Relaxed structures from a DFT study of a free-standing (111) film of 2 cation layers cut from polar orthorhombic (Pca21) HfO2; polar axis c, with 4 H2O taken up on each face per 45 Å² cell

They can include metastable forms, forms that only their symmetry keeps from distorting, and reference structures, such as a clean host or a free molecule. Many lattices were held, and may come from another functional. Learned potentials proposed many of the starting structures, and made any amorphous part.

A film (16 H, 8 Hf and 24 O atoms), relaxed in r2SCAN+rVV10:
48
Lattice="7.1084 0 0 3.5377 6.319 0 0 0 24.4" pbc="T T F"
H 3.376 4.965 6.995
H 4.627 2.186 7.516
H 7.866 3.108 7.622
H 2.326 3.17 7.593
O 3.494 4.256 7.633
H 5.865 4.876 7.732
O 5.531 1.923 7.753
O 1.546 2.556 7.788
H 5.956 2.833 7.84
H 8.497 5.8 8.019
H 0.665 0.454 8.059
O 6.566 4.32 8.092
O 1.038 0.089 8.869
O 8.722 5.8 8.954
O 3.628 2.51 9.427
Hf 3.468 4.661 9.721
Hf 1.836 1.723 9.98
O 6.928 2.422 10.008
Hf 5.223 1.374 10.068
Hf 7.103 4.522 10.114
O 3.317 0.211 10.559
O 8.947 3.757 10.571
O 5.141 4.355 10.764
O 9.971 6.274 11.077
O 1.634 1.475 11.979
O 4.603 1.93 11.951
O 7.223 4.565 12.295
Hf 3.382 0.364 12.705
Hf 5.311 3.649 12.926
O 3.257 4.345 12.934
Hf 7.038 0.208 13.028
Hf 8.679 3.258 13.146
O 6.799 2.247 13.41
O 5.296 5.701 13.415
O 5.09 0.05 13.869
O 2.775 1.77 14.189
H 8.527 5.6 14.507
H 3.49 2.207 14.703
O 4.834 3.366 14.939
O 8.375 4.065 14.961
O 0.306 0.213 15.315
H 1.263 0.364 15.338
H 4.277 4.083 15.27
H 7.842 3.64 15.649
H 7.016 0.991 15.797
H 5.853 2.799 15.921
O 6.596 2.418 16.508
H 6.256 2.404 17.405

A film (16 H, 8 Hf and 24 O atoms), relaxed in r2SCAN+rVV10:
48
Lattice="7.1084 0 0 3.5377 6.319 0 0 0 24.3" pbc="T T F"
H 3.717 5.004 6.989
H 6.259 2.024 7.337
H 4.781 2.549 7.442
H 2.325 3.258 7.474
O 5.36 1.77 7.581
O 3.746 4.237 7.571
O 8.603 2.772 7.723
H 7.87 3.432 7.652
H 5.726 4.29 7.69
H 8.499 5.86 7.944
O 6.581 4.626 7.997
H 5.264 6.059 8.241
O 1.027 0.124 8.801
O 8.758 5.768 8.867
O 3.617 2.532 9.347
Hf 3.482 4.683 9.664
O 6.904 2.452 9.838
Hf 1.814 1.756 9.872
Hf 5.208 1.376 9.974
Hf 7.11 4.545 10.025
O 3.336 0.237 10.461
O 8.945 3.778 10.534
O 5.157 4.357 10.684
O 9.997 6.315 10.979
O 1.63 1.491 11.868
O 4.621 1.95 11.856
O 7.218 4.598 12.208
Hf 3.387 0.392 12.608
Hf 5.321 3.677 12.84
O 3.275 4.38 12.832
Hf 7.05 0.242 12.942
Hf 8.693 3.291 13.015
O 6.814 2.279 13.316
O 5.305 5.732 13.334
O 5.097 0.079 13.767
O 2.78 1.808 14.074
H 8.535 5.617 14.398
H 3.49 2.245 14.595
O 8.397 4.1 14.839
O 4.835 3.39 14.851
O 0.305 0.242 15.227
H 4.274 4.103 15.181
H 1.264 0.375 15.254
H 7.859 3.674 15.522
H 7.024 1.026 15.708
H 5.864 2.831 15.83
O 6.615 2.456 16.409
H 6.287 2.449 17.311

A film (16 H, 8 Hf and 24 O atoms), relaxed in r2SCAN+rVV10:
48
Lattice="7.1084 0 0 3.5377 6.319 0 0 0 23.5" pbc="T T F"
H 3.402 4.99 7.015
H 4.657 2.165 7.546
H 2.348 3.215 7.616
O 3.516 4.277 7.649
H 7.879 3.152 7.655
O 5.564 1.914 7.783
O 1.563 2.606 7.827
H 5.871 4.876 7.757
H 5.979 2.827 7.871
H 0.63 0.474 8.088
O 6.58 4.333 8.12
H 8.512 5.775 8.058
O 1.038 0.106 8.88
O 8.745 5.782 8.992
O 3.652 2.533 9.434
Hf 3.486 4.674 9.746
Hf 1.868 1.726 9.976
O 6.956 2.437 10.03
Hf 5.248 1.383 10.11
Hf 7.127 4.531 10.148
O 3.343 0.23 10.554
O 8.984 3.75 10.672
O 5.159 4.389 10.777
O 9.975 6.28 11.119
O 1.656 1.448 11.966
O 4.584 1.976 11.958
O 7.229 4.615 12.302
Hf 3.388 0.391 12.72
Hf 8.704 3.271 13.048
Hf 5.321 3.678 12.967
O 3.286 4.376 13.05
Hf 7.076 0.233 13.086
O 6.845 2.281 13.299
O 5.327 5.716 13.487
O 5.099 0.092 13.873
O 2.754 1.829 14.174
H 8.492 5.612 14.464
H 3.483 2.263 14.679
O 4.972 3.148 14.934
O 8.276 4.082 14.913
H 5.539 2.413 15.204
O 7.33 0.555 15.333
H 7.463 3.825 15.36
H 1.142 0.831 15.455
H 3.633 6.001 15.87
H 4.032 4.063 16.052
H 2.52 4.365 16.081
O 3.367 4.648 16.485
